Relaxed structures from a DFT study of these cases:
- the reaction O-H* + MoOF4 → O-MoF4(OH)* on amorphous SiO2 with 4.1 OH per nm²
- the reaction MoOF4 → MoOF3* + F* (opening one of the surface's Si-O bonds) on amorphous SiO2 with 4.1 OH per nm²
- the reaction O-H* + MoOF4 → O-MoOF3* + HF on amorphous SiO2 with 4.1 OH per nm²
- MoOF4 adsorbed on amorphous SiO2 with 4.1 OH per nm²

They can include metastable forms and reference structures, such as a clean host or a free molecule. Learned potentials proposed many of the starting structures, and made any amorphous part.

A slab (H12O60Si29), relaxed in r2SCAN+rVV10 with the first 34 atoms held:
101
Lattice="12.0481 0 0 -0.1842 12.0409 0 0 0 30" pbc="T T F"
H 6.495 8.504 6
H 1.397 2.37 6.221
H 5.891 4.253 6.189
H 11.44 11.547 6.236
O 0.269 11.59 6.618
O 0.771 2.226 6.933
O 8.161 3.645 7.092
H 10.634 4.226 7.212
Si 6.606 3.958 7.436
Si 6.571 8.685 7.449
Si 0.771 0.764 7.654
O 7.192 10.182 7.744
H 2.94 4.14 7.884
Si 9.444 3.98 8.027
O 5.941 2.668 8.148
O 7.549 7.546 8.092
O 5.076 8.57 8.086
O 2.237 0.405 8.21
O 6.488 5.182 8.481
O 9.145 0.083 8.704
O 11.695 0.874 8.784
O 9.067 5.368 8.81
O 3.884 10.753 8.875
O 9.703 2.679 8.951
Si 7.654 6.183 8.968
Si 7.948 10.878 9
Si 3.326 0.06 9.346
Si 10.2 1.178 9.301
Si 4.285 9.267 9.312
O 8.806 9.659 9.647
O 2.968 8.441 9.835
O 6.863 11.426 10.101
O 5.329 9.28 10.562
O 2.308 11.819 10.685
Si 3.025 4.289 9.323
O 3.036 5.886 9.445
O 4.471 1.162 9.66
Si 5.365 2.512 9.663
O 4.391 3.746 9.991
O 1.817 3.564 10.124
O 7.337 6.413 10.543
Si 2.857 7.013 10.555
O 6.542 2.621 10.782
O 10.363 1.105 10.902
O 1.402 6.765 11.23
Si 9.17 9.494 11.226
O 11.758 3.28 11.543
O 10.639 10.048 11.524
Si 1.329 3.296 11.648
O 4.129 7.029 11.575
O 9.057 3.205 11.719
O 9.013 7.973 11.707
Si 7.087 11.514 11.71
Si 10.463 2.39 11.892
Si 4.972 8.39 11.915
O 7.982 0.876 12.023
Si 7.632 2.451 11.966
Si 7.688 7.076 11.97
Si 1.99 0.269 12.136
O 8.119 10.35 12.11
O 1.963 1.902 12.213
O 0.301 11.808 12.363
O 6.409 7.949 12.506
O 1.765 4.559 12.594
Si 1.185 6.085 12.691
O 5.827 11.42 12.728
Si 11.391 10.611 12.835
O 4.015 9.244 12.892
O 8.047 6.053 13.167
O 11.719 6.03 13.275
O 2.708 11.569 13.259
O 10.684 1.894 13.406
O 0.171 9.346 13.401
O 7.156 2.817 13.467
O 1.916 7.172 13.667
O 10.355 11.283 13.912
Si 3.332 10.246 13.97
Si 1.092 8.412 14.357
Si 5.87 11.415 14.384
Si 10.279 0.762 14.475
Si 8.373 6.49 14.706
O 8.708 0.955 14.812
Si 7.392 1.942 14.836
H 7.57 8.673 14.83
H 7.964 10.745 14.751
O 6.173 0.878 14.943
Si 11.451 6.205 14.896
O 2.246 9.434 14.876
O 7.063 10.441 14.909
O 4.506 10.768 14.94
O 8.32 8.074 14.966
O 9.871 6.06 15.124
O 0.048 7.651 15.354
O 7.309 5.649 15.632
H 11.936 4.176 15.73
O 0.198 5.085 15.748
O 11.22 1.063 15.759
H 7.368 3.889 15.911
O 7.47 2.934 16.085
H 11.152 0.508 16.537
H 7.097 6.049 16.479
